Relaxed point defects in TaAlO4 (Cmmm)

Each is one defect in a periodic cell, named by the atoms that it adds and removes. Nearby atoms may have rearranged, and its site needn't be the most stable one. Unless it was free, the lattice is the bulk crystal's, which may come from another functional.

Ta in place of one O atom (Al13O51Ta14, charge -2, atomic moments summing to 0.8 μB), loosely relaxed in r2SCAN:
78
Lattice="-6.3797 6.4966 2.9872 3.1899 3.2483 8.9617 3.1899 9.7449 0" pbc="T T T"
Al 0.298 3.458 1.519
O -0.012 5.217 1.504
O 0.028 7.776 1.503
Al -0.269 9.554 1.466
Ta 1.693 11.339 1.5
O -0.411 11.443 1.496
Ta -0.067 12.999 2.83
Ta 3.323 9.716 2.914
O 1.228 9.839 2.921
O -1.199 3.162 2.968
O 1.268 3.322 3.036
O 1.978 6.438 2.977
O -4.363 6.598 3.017
O -1.935 6.581 2.981
O -1.227 9.597 3.048
Ta -3.168 9.747 2.958
O -5.134 9.808 2.958
O -2.016 13.007 2.989
Ta 0.02 6.498 3.094
Ta -3.063 16.202 3.076
Al 0.029 3.243 4.506
O -0.037 5.173 4.501
Al -3.109 6.542 4.477
O 0.088 7.821 4.51
O 3.141 8.351 4.498
O -3.216 8.459 4.494
Al 0.028 9.729 4.494
O -3.164 11.045 4.47
O 3.235 11.083 4.504
O -0.029 11.603 4.451
Al -3.194 12.955 4.474
O 0.011 14.407 4.457
O -3.184 14.812 4.491
Ta -0.004 13 5.771
Ta 3.184 9.712 5.877
O 1.219 3.272 5.981
O 1.97 6.45 5.981
O -1.931 6.548 5.969
Ta -3.118 9.745 6.032
O -1.192 9.728 5.968
O 1.231 9.78 5.984
O -1.958 12.982 5.982
O 1.957 12.964 5.959
O -1.156 16.293 5.967
Ta 0.024 6.502 6.169
O -0.047 11.689 7.42
Al 3.161 12.974 7.44
O 0.014 14.327 7.423
O 3.215 4.59 7.469
O -0.035 5.109 7.491
Al 3.194 6.481 7.459
O 0.032 7.891 7.492
O -3.197 8.434 7.468
O 3.137 8.406 7.491
Al 0.014 9.776 7.481
O -3.161 11.061 7.477
O 3.257 11.062 7.46
Al -3.196 12.959 7.456
Al 0.029 16.256 7.474
Ta -0.048 13.01 8.829
O -1.228 9.784 8.948
Ta 3.193 9.756 8.913
O 1.925 12.847 8.888
O 1.178 16.275 8.94
O 1.981 6.4 8.988
O 5.146 9.683 8.955
O 1.229 9.824 8.952
O -1.985 13.003 8.97
O -1.232 16.175 8.953
Ta -0.06 6.5 9.128
Ta -3.189 9.738 9.068
O 4.394 13.079 9.057
Al 0.036 9.819 10.434
O -0.014 11.709 10.434
O 0.045 14.288 10.432
Al -0.024 16.214 10.446
O -0.052 18.113 10.433
O -0.008 7.991 10.461

Ta in place of one Al atom (Al31O128Ta33, charge +2), loosely relaxed in r2SCAN:
192
Lattice="0 12.9932 0 0 6.4966 -11.9489 -12.7595 6.4966 0" pbc="T T T"
O -5.162 9.747 -11.946
O -1.218 9.736 -11.946
O -4.368 12.996 -11.942
O -11.531 16.243 -11.942
O -7.608 16.242 -11.941
O -5.162 16.231 -11.946
O -1.217 16.246 -11.946
O -2.012 19.492 -11.942
O -11.531 22.73 -11.942
O -7.608 22.729 -11.942
O -3.2 8.428 -10.453
Al -6.378 9.744 -10.455
Al -0.001 9.745 -10.456
O -9.57 11.003 -10.459
O -3.18 11.061 -10.457
O -6.387 11.692 -10.46
Ta -9.569 12.992 -10.455
Al -3.113 12.993 -10.455
O -12.753 14.294 -10.451
O -6.388 14.292 -10.451
O -3.179 14.924 -10.454
O -9.569 14.983 -10.451
Al -6.378 16.24 -10.455
Al -0.001 16.242 -10.456
O -9.569 17.585 -10.46
O -3.201 17.558 -10.457
O -12.75 18.179 -10.459
O -6.388 18.179 -10.459
Al -9.57 19.489 -10.455
Al -3.266 19.49 -10.455
O -12.751 20.8 -10.452
O -6.389 20.8 -10.452
O -9.57 21.393 -10.451
O -12.751 24.687 -10.459
O -2.012 6.494 -8.968
O -7.608 9.743 -8.969
Ta -3.19 9.746 -8.959
O -1.218 9.742 -8.965
O -5.161 9.753 -8.965
O -4.368 12.991 -8.968
O -1.951 12.99 -8.953
O -11.532 16.249 -8.969
O -7.608 16.249 -8.969
O -5.162 16.236 -8.964
Ta -3.19 16.243 -8.959
O -1.218 16.251 -8.965
Ta -12.741 19.484 -8.959
O -10.78 19.486 -8.952
O -8.359 19.485 -8.952
Ta -6.398 19.482 -8.96
O -4.429 19.488 -8.953
O -11.531 22.737 -8.97
Ta -0.111 6.489 -8.947
O -10.806 12.991 -8.912
O -8.333 12.99 -8.912
Ta -6.269 12.981 -8.948
Ta -9.57 16.343 -8.926
Ta -9.569 22.65 -8.928
O -0.006 5.187 -7.474
O -6.386 7.809 -7.469
O -0.007 7.805 -7.481
O -3.194 8.429 -7.471
Al -6.376 9.743 -7.466
Al -0.004 9.745 -7.467
O -9.57 11.055 -7.493
O -3.185 11.059 -7.467
O -6.373 11.683 -7.474
O -6.374 14.301 -7.483
O -9.57 14.93 -7.501
O -3.184 14.926 -7.472
Al -6.377 16.24 -7.466
Al -0.004 16.241 -7.466
O -3.196 17.556 -7.468
O -12.753 18.177 -7.462
O -6.386 18.176 -7.462
O -12.753 20.803 -7.469
Al -3.231 6.496 -7.446
Al -9.57 12.992 -7.391
Al -3.148 12.993 -7.446
O -9.57 17.561 -7.426
Al -9.57 19.489 -7.448
O -9.57 21.417 -7.435
Ta -6.387 6.502 -5.978
O -4.418 6.499 -5.963
O -1.973 6.498 -5.983
Ta -0.012 6.504 -5.961
O -5.159 9.741 -5.976
Ta -3.19 9.743 -5.971
O -1.221 9.742 -5.976
O -11.536 9.754 -5.978
Ta -9.569 9.81 -5.96
O -7.604 9.754 -5.978
O -10.791 12.998 -5.958
O -8.349 12.997 -5.958
Ta -6.368 13.001 -5.962
O -4.407 12.996 -5.983
O -1.962 12.995 -5.963
O -11.536 16.225 -5.978
Ta -9.57 16.163 -5.959
O -7.604 16.224 -5.978
O -5.159 16.236 -5.976
Ta -3.19 16.239 -5.972
O -1.221 16.24 -5.976
Ta -12.752 19.496 -5.978
O -10.791 19.493 -5.973
O -8.348 19.492 -5.973
Al -0.004 3.248 -4.481
O -3.191 4.561 -4.483
Al -3.19 6.496 -4.481
O -6.381 7.807 -4.473
O 0 7.809 -4.481
O -9.57 8.432 -4.506
O -3.189 8.431 -4.479
Al -6.376 9.744 -4.481
Al -0.004 9.745 -4.481
O -9.57 11.058 -4.455
O -3.191 11.057 -4.483
O -12.758 11.681 -4.488
O -6.38 11.682 -4.489
O 0.001 11.681 -4.481
Al -9.57 12.993 -4.457
Al -3.19 12.993 -4.481
O -6.38 14.304 -4.48
O 0.001 14.304 -4.473
O -3.189 14.928 -4.479
Al -6.376 16.24 -4.481
O -9.57 17.554 -4.515
O -6.38 18.177 -4.481
Al -9.57 19.49 -4.505
O -9.57 14.928 -4.447
Ta -3.19 3.25 -2.99
O -1.22 3.251 -2.985
O -8.349 6.491 -3.003
Ta -6.368 6.488 -3.001
O -4.407 6.494 -2.979
O -1.962 6.494 -2.999
O -11.536 9.735 -2.984
Ta -9.57 9.68 -3.002
O -7.604 9.735 -2.984
O -5.159 9.746 -2.986
Ta -3.19 9.746 -2.99
O -1.221 9.749 -2.985
Ta -12.752 12.987 -2.983
O -10.791 12.99 -2.989
O -8.348 12.989 -2.989
Ta -6.387 12.986 -2.984
O -4.417 12.991 -2.998
O -1.973 12.99 -2.979
Ta -0.012 12.986 -2.999
O -5.159 16.244 -2.986
O -11.536 16.258 -2.983
Ta -9.569 16.32 -3.003
O -7.603 16.258 -2.984
O -10.791 19.485 -3.004
Al -9.57 6.497 -1.571
O -0.007 1.309 -1.488
Al -0.003 3.249 -1.495
O -3.185 4.563 -1.491
O -6.373 5.188 -1.48
Al -3.148 6.496 -1.516
O -6.374 7.805 -1.488
O -9.569 8.434 -1.469
O -3.184 8.43 -1.494
Al -6.376 9.745 -1.496
Al -0.003 9.745 -1.495
O -9.569 11.065 -1.527
O -3.195 11.06 -1.49
O -12.753 11.68 -1.493
O -6.386 11.679 -1.492
O -0.007 11.685 -1.48
Al -9.57 12.993 -1.514
Al -3.231 12.993 -1.516
O -12.754 14.306 -1.5
O -6.386 14.305 -1.5
O -9.569 14.921 -1.536
O -3.194 14.927 -1.494
Al -6.376 16.241 -1.496
O -9.57 17.552 -1.461
Ta -3.19 3.246 -0.003
O -10.806 6.499 -0.05
O -8.333 6.499 -0.05
Ta -6.269 6.504 -0.015
O -1.95 6.497 -0.009
Ta -3.19 9.743 -0.003
Ta -9.57 9.831 -0.034
Ta -12.741 12.999 -0.002
O -10.78 12.997 -0.01
O -8.359 12.996 -0.01
Ta -6.398 12.999 -0.002
O -4.429 12.995 -0.009
Ta -0.11 13.004 -0.014
Ta -9.569 16.139 -0.036

Al in place of one Ta atom (Al33O128Ta31, charge -2), relaxed in r2SCAN:
192
Lattice="0 12.9932 0 0 6.4966 -11.9489 -12.7595 6.4966 0" pbc="T T T"
O -0.001 7.813 -10.496
O -3.19 8.439 -10.453
Al -6.38 9.745 -10.457
Al 0 9.709 -10.468
O -9.57 11.05 -10.453
O -3.201 11.058 -10.455
O -6.39 11.68 -10.457
O 0 11.681 -10.452
Al -9.668 12.994 -10.5
Al -3.197 12.993 -10.456
O -6.391 14.306 -10.457
O -0.001 14.305 -10.452
O -9.569 14.937 -10.453
O -3.201 14.927 -10.454
Al -6.38 16.241 -10.457
Al 0 16.277 -10.468
O -3.191 17.546 -10.453
O -9.559 17.556 -10.454
O -6.369 18.177 -10.458
O 0 18.173 -10.495
Al -9.562 19.49 -10.456
Al -3.092 19.489 -10.5
O -6.37 20.803 -10.457
O -9.558 21.424 -10.455
Ta 0 6.496 -9.128
O -7.598 9.743 -8.961
O -5.162 9.746 -8.961
Ta -3.186 9.746 -8.964
O -1.225 9.746 -8.964
O -8.359 12.993 -8.968
Ta -6.405 12.993 -8.964
O -4.423 12.993 -8.961
O -1.979 12.992 -8.965
O -11.535 16.242 -8.964
Ta -9.574 16.243 -8.964
O -7.598 16.243 -8.962
O -5.162 16.239 -8.961
Ta -3.186 16.24 -8.964
O -1.225 16.241 -8.964
O -10.781 19.49 -8.965
O -8.336 19.49 -8.961
Ta -6.355 19.49 -8.964
O -4.401 19.49 -8.968
O -11.535 22.736 -8.964
Ta -9.574 22.736 -8.964
O -1.969 6.496 -8.943
O -10.79 12.994 -8.943
Ta 0 12.993 -8.928
O 0.001 5.175 -7.48
Al -3.174 6.496 -7.474
O -6.375 7.809 -7.468
O -0.001 7.818 -7.48
O -3.196 8.434 -7.468
Al -6.38 9.745 -7.469
Al 0 9.742 -7.472
O -9.563 11.055 -7.468
O -3.197 11.057 -7.467
O -6.384 11.681 -7.468
O 0.001 11.68 -7.462
Al -9.585 12.994 -7.474
Al -3.187 12.993 -7.471
O -6.385 14.305 -7.468
O -0.001 14.306 -7.462
O -9.562 14.932 -7.468
O -3.196 14.929 -7.468
Al -6.38 16.241 -7.469
Al 0 16.244 -7.472
O -9.564 17.554 -7.467
O -3.197 17.551 -7.468
O -6.375 18.177 -7.468
Al -9.573 19.49 -7.471
O -9.563 21.426 -7.467
Ta 0 6.496 -6.065
Ta -6.38 6.496 -5.975
O -4.412 6.497 -5.976
O -1.976 6.495 -5.967
O -11.534 9.744 -5.975
Ta -9.573 9.745 -5.975
O -7.598 9.745 -5.975
O -5.162 9.744 -5.975
Ta -3.186 9.744 -5.975
O -1.225 9.745 -5.975
O -10.784 12.994 -5.967
O -8.347 12.993 -5.976
Ta -6.38 12.993 -5.975
O -4.412 12.993 -5.974
O -1.976 12.992 -5.983
O -11.534 16.241 -5.975
Ta -9.573 16.242 -5.975
O -7.598 16.242 -5.975
O -5.161 16.241 -5.975
Ta -3.186 16.241 -5.975
O -1.225 16.242 -5.975
O -10.784 19.491 -5.983
O -8.347 19.489 -5.974
Ta 0 12.993 -5.884
Al 0 3.246 -4.477
O -3.197 4.56 -4.483
O 0.001 5.183 -4.488
Al -3.187 6.496 -4.478
O -6.385 7.809 -4.482
O -0.001 7.81 -4.488
O -9.563 8.435 -4.482
O -3.196 8.432 -4.482
Al -6.38 9.745 -4.481
Al 0 9.747 -4.477
O -9.564 11.057 -4.482
O -3.197 11.054 -4.482
O -6.375 11.681 -4.482
O 0.001 11.671 -4.47
Al -9.573 12.993 -4.478
Al -3.174 12.993 -4.476
O -6.375 14.306 -4.482
O -0.001 14.315 -4.469
O -9.563 14.929 -4.483
O -3.196 14.931 -4.482
Al -6.38 16.241 -4.481
O -9.563 17.552 -4.482
O -6.384 18.177 -4.482
Al -9.585 19.49 -4.476
Ta -3.186 3.25 -2.986
O -1.225 3.25 -2.986
O -8.359 6.496 -2.982
Ta -6.405 6.496 -2.985
O -4.423 6.496 -2.989
O -1.979 6.496 -2.984
Ta 0 6.496 -3.021
O -11.535 9.745 -2.986
Ta -9.574 9.746 -2.986
O -7.598 9.747 -2.988
O -5.162 9.743 -2.988
Ta -3.186 9.743 -2.986
O -1.225 9.744 -2.986
O -10.781 12.994 -2.984
O -8.336 12.993 -2.989
Ta -6.355 12.993 -2.985
O -4.401 12.993 -2.981
O -1.969 12.992 -3.007
O -11.535 16.24 -2.986
Ta -9.574 16.24 -2.986
O -7.598 16.24 -2.989
O -5.162 16.243 -2.989
O -10.79 19.49 -3.007
Ta 0 12.993 -2.821
O -0.001 1.316 -1.454
Al 0 3.212 -1.482
O -3.201 4.562 -1.495
O -6.39 5.183 -1.492
O 0 5.184 -1.497
Al -3.197 6.496 -1.494
O -6.391 7.809 -1.492
O -0.001 7.808 -1.497
O -9.569 8.44 -1.497
O -3.201 8.431 -1.495
Al -6.38 9.745 -1.492
Al 0 9.78 -1.482
O -3.191 11.049 -1.497
O -9.559 11.059 -1.495
O -6.369 11.68 -1.492
O 0 11.677 -1.454
Al -9.562 12.993 -1.494
O -6.37 14.306 -1.492
O -9.558 14.928 -1.495
O -3.19 14.936 -1.497
Al -6.38 16.241 -1.492
O -9.57 17.546 -1.497
Al -9.668 6.497 -1.449
Al -3.092 12.992 -1.45
Al 0 0 0
O -5.16 3.249 0
Ta -3.182 3.246 -0.001
O -1.228 3.269 0
O -10.859 6.497 0
O -8.375 6.496 -0.001
Ta -6.408 6.497 0
O -4.43 6.497 0
O -1.981 6.496 0
Ta 0 6.496 0
Ta -9.578 9.743 0
O -7.599 9.747 -0.001
O -5.16 9.742 0
Ta -3.182 9.746 0
O -1.228 9.724 0
O -11.531 9.765 -0.001
O -10.779 12.994 0
O -8.33 12.993 -0.001
Ta -6.351 12.993 -0.001
O -4.385 12.993 0
O -1.9 12.993 0
O -11.531 16.22 0
Ta -9.578 16.244 0
O -7.599 16.24 -0.001
